Relaxed structures from a DFT study of interstitial C at the basal ⟨a⟩ edge dislocation in Co (P63/mmc)

They can include metastable forms and reference structures, such as a clean host or a free molecule. Learned potentials proposed many of the starting structures, and made any amorphous part.

The defect in the perfect supercell (CCo256, net moment 420.7 μB), relaxed in RPBE with the first 20 atoms held:
257
Lattice="20.1267 0 0 10.0633 16.312 0 0 0 8.7151" pbc="T T T"
Co 11.321 2.039 0.726
Co 21.385 10.195 0.726
Co 21.384 14.273 0.726
Co 10.063 4.078 1.453
Co 12.579 4.078 1.453
Co 20.127 10.195 2.905
Co 22.643 10.195 2.905
Co 11.321 0 3.631
Co 11.321 4.078 3.631
Co 21.385 12.234 3.631
Co 11.321 2.039 5.084
Co 21.385 10.195 5.084
Co 21.384 14.273 5.084
Co 10.063 4.078 5.81
Co 12.579 4.078 5.81
Co 20.127 10.195 7.263
Co 22.643 10.195 7.263
Co 11.321 0 7.989
Co 11.321 4.078 7.989
Co 21.385 12.234 7.989
Co 6.297 2.042 0.727
Co 8.81 2.04 0.726
Co 13.834 2.04 0.726
Co 16.347 2.042 0.727
Co 3.792 2.06 0.721
Co 18.852 2.06 0.721
Co 21.386 2.064 0.717
Co 3.777 6.122 0.727
Co 6.291 6.118 0.726
Co 8.806 6.115 0.727
Co 11.322 6.115 0.728
Co 13.838 6.115 0.727
Co 16.353 6.118 0.726
Co 18.867 6.122 0.727
Co 21.386 6.123 0.728
Co 6.288 10.193 0.726
Co 8.803 10.19 0.727
Co 11.322 10.182 0.726
Co 13.841 10.19 0.727
Co 16.356 10.193 0.726
Co 18.87 10.196 0.727
Co 23.9 10.196 0.727
Co 11.323 14.217 0.658
Co 13.874 14.26 0.712
Co 16.367 14.272 0.728
Co 18.876 14.272 0.726
Co 23.894 14.272 0.725
Co 26.404 14.272 0.728
Co 28.897 14.261 0.712
Co 5.05 0.004 1.449
Co 17.591 0.003 1.449
Co 2.578 0.055 1.417
Co 20.064 0.054 1.417
Co 10.05 12.21 1.444
Co 12.591 12.21 1.444
Co 7.558 0 1.453
Co 10.065 0 1.452
Co 12.575 0 1.453
Co 15.082 0 1.453
Co 5.036 4.085 1.453
Co 7.549 4.079 1.452
Co 15.092 4.079 1.452
Co 17.605 4.085 1.453
Co 20.123 4.091 1.45
Co 22.645 4.091 1.45
Co 5.031 8.157 1.453
Co 7.546 8.152 1.452
Co 10.062 8.151 1.452
Co 12.579 8.151 1.451
Co 15.095 8.152 1.452
Co 17.61 8.157 1.453
Co 20.126 8.158 1.452
Co 22.642 8.158 1.452
Co 15.102 12.229 1.452
Co 17.615 12.232 1.453
Co 20.128 12.233 1.452
Co 22.64 12.233 1.452
Co 25.152 12.233 1.452
Co 27.665 12.229 1.453
C 11.321 15.293 2.179
Co 5.041 2.045 2.905
Co 7.553 2.041 2.905
Co 10.066 2.04 2.905
Co 12.578 2.04 2.905
Co 15.091 2.041 2.905
Co 17.603 2.044 2.906
Co 2.529 2.063 2.914
Co 20.114 2.064 2.914
Co 5.034 6.121 2.906
Co 7.548 6.116 2.905
Co 10.064 6.115 2.906
Co 12.58 6.115 2.906
Co 15.096 6.116 2.905
Co 17.61 6.121 2.906
Co 20.127 6.122 2.907
Co 22.644 6.122 2.906
Co 7.544 10.188 2.905
Co 10.061 10.182 2.908
Co 12.582 10.182 2.908
Co 15.1 10.188 2.905
Co 17.614 10.194 2.906
Co 25.157 10.194 2.906
Co 10.001 14.219 2.941
Co 12.642 14.219 2.941
Co 15.114 14.27 2.909
Co 17.623 14.273 2.905
Co 20.13 14.273 2.905
Co 22.64 14.273 2.905
Co 25.147 14.273 2.905
Co 27.656 14.269 2.909
Co 3.809 0.013 3.646
Co 6.302 0.001 3.63
Co 8.811 0.001 3.632
Co 13.83 0.001 3.632
Co 16.339 0.001 3.63
Co 18.832 0.013 3.646
Co 3.776 4.083 3.631
Co 6.292 4.08 3.632
Co 8.806 4.077 3.631
Co 13.836 4.077 3.631
Co 16.35 4.08 3.632
Co 18.865 4.083 3.631
Co 21.384 4.091 3.632
Co 6.288 8.155 3.632
Co 8.803 8.151 3.631
Co 11.32 8.15 3.63
Co 13.838 8.151 3.631
Co 16.353 8.155 3.632
Co 18.868 8.158 3.631
Co 21.384 8.158 3.63
Co 23.9 8.158 3.631
Co 8.787 12.213 3.637
Co 11.32 12.21 3.642
Co 13.854 12.213 3.637
Co 16.359 12.232 3.631
Co 18.872 12.233 3.632
Co 23.896 12.233 3.631
Co 26.408 12.231 3.631
Co 1.256 0.057 3.699
Co 3.78 2.046 5.088
Co 6.295 2.04 5.084
Co 8.809 2.04 5.085
Co 13.835 2.04 5.084
Co 16.349 2.04 5.084
Co 18.864 2.045 5.089
Co 21.386 2.061 5.103
Co 3.776 6.122 5.086
Co 6.291 6.117 5.085
Co 8.806 6.115 5.085
Co 11.322 6.114 5.085
Co 13.838 6.115 5.085
Co 16.353 6.117 5.085
Co 18.868 6.122 5.086
Co 21.385 6.123 5.087
Co 6.288 10.193 5.085
Co 8.804 10.187 5.087
Co 11.322 10.188 5.087
Co 13.84 10.187 5.088
Co 16.355 10.193 5.085
Co 18.87 10.196 5.084
Co 23.9 10.196 5.085
Co 11.321 14.26 5.119
Co 13.855 14.27 5.089
Co 16.363 14.272 5.083
Co 18.874 14.273 5.085
Co 23.896 14.272 5.084
Co 26.407 14.272 5.084
Co 28.916 14.27 5.09
Co 2.524 0.004 5.815
Co 5.043 0.001 5.81
Co 7.553 0.001 5.809
Co 10.065 0 5.81
Co 12.575 0 5.81
Co 15.088 0 5.81
Co 17.598 0.001 5.81
Co 20.117 0.004 5.816
Co 5.034 4.081 5.809
Co 7.548 4.078 5.81
Co 15.093 4.077 5.81
Co 17.607 4.081 5.809
Co 20.123 4.087 5.809
Co 22.645 4.087 5.809
Co 10.062 8.149 5.809
Co 12.579 8.15 5.809
Co 5.031 8.157 5.81
Co 7.545 8.153 5.81
Co 15.096 8.153 5.81
Co 17.61 8.157 5.81
Co 20.125 8.158 5.809
Co 22.642 8.159 5.809
Co 10.057 12.227 5.809
Co 12.584 12.227 5.809
Co 15.1 12.23 5.81
Co 17.613 12.233 5.81
Co 20.127 12.233 5.81
Co 22.64 12.233 5.81
Co 25.154 12.233 5.81
Co 27.668 12.23 5.81
Co 2.522 2.046 7.264
Co 5.038 2.043 7.263
Co 7.552 2.04 7.263
Co 10.066 2.04 7.263
Co 12.579 2.04 7.263
Co 15.092 2.04 7.263
Co 17.606 2.043 7.263
Co 20.122 2.046 7.264
Co 5.034 6.12 7.263
Co 7.549 6.116 7.263
Co 10.064 6.114 7.264
Co 12.581 6.115 7.264
Co 15.096 6.116 7.263
Co 17.61 6.12 7.263
Co 20.127 6.124 7.264
Co 22.644 6.124 7.264
Co 7.545 10.192 7.264
Co 10.061 10.186 7.263
Co 12.583 10.186 7.264
Co 15.099 10.192 7.264
Co 17.613 10.196 7.263
Co 25.158 10.195 7.263
Co 10.055 14.27 7.258
Co 12.589 14.269 7.257
Co 15.108 14.272 7.263
Co 17.618 14.273 7.263
Co 20.13 14.273 7.262
Co 22.641 14.273 7.262
Co 25.153 14.273 7.263
Co 27.663 14.273 7.263
Co 1.257 0.013 7.954
Co 3.79 0.004 7.983
Co 6.298 0.001 7.989
Co 8.81 0.001 7.988
Co 13.831 0 7.988
Co 16.343 0.001 7.989
Co 18.851 0.003 7.984
Co 3.775 4.087 7.986
Co 6.291 4.08 7.988
Co 8.806 4.077 7.988
Co 13.836 4.077 7.989
Co 16.35 4.08 7.988
Co 18.866 4.087 7.985
Co 21.384 4.085 7.986
Co 6.288 8.156 7.988
Co 8.804 8.151 7.987
Co 11.321 8.15 7.986
Co 13.838 8.151 7.987
Co 16.353 8.156 7.989
Co 18.868 8.158 7.988
Co 21.384 8.159 7.988
Co 23.9 8.158 7.988
Co 8.799 12.228 7.985
Co 11.32 12.212 7.97
Co 13.842 12.228 7.984
Co 16.357 12.233 7.989
Co 18.871 12.233 7.989
Co 23.897 12.233 7.988
Co 26.411 12.233 7.989
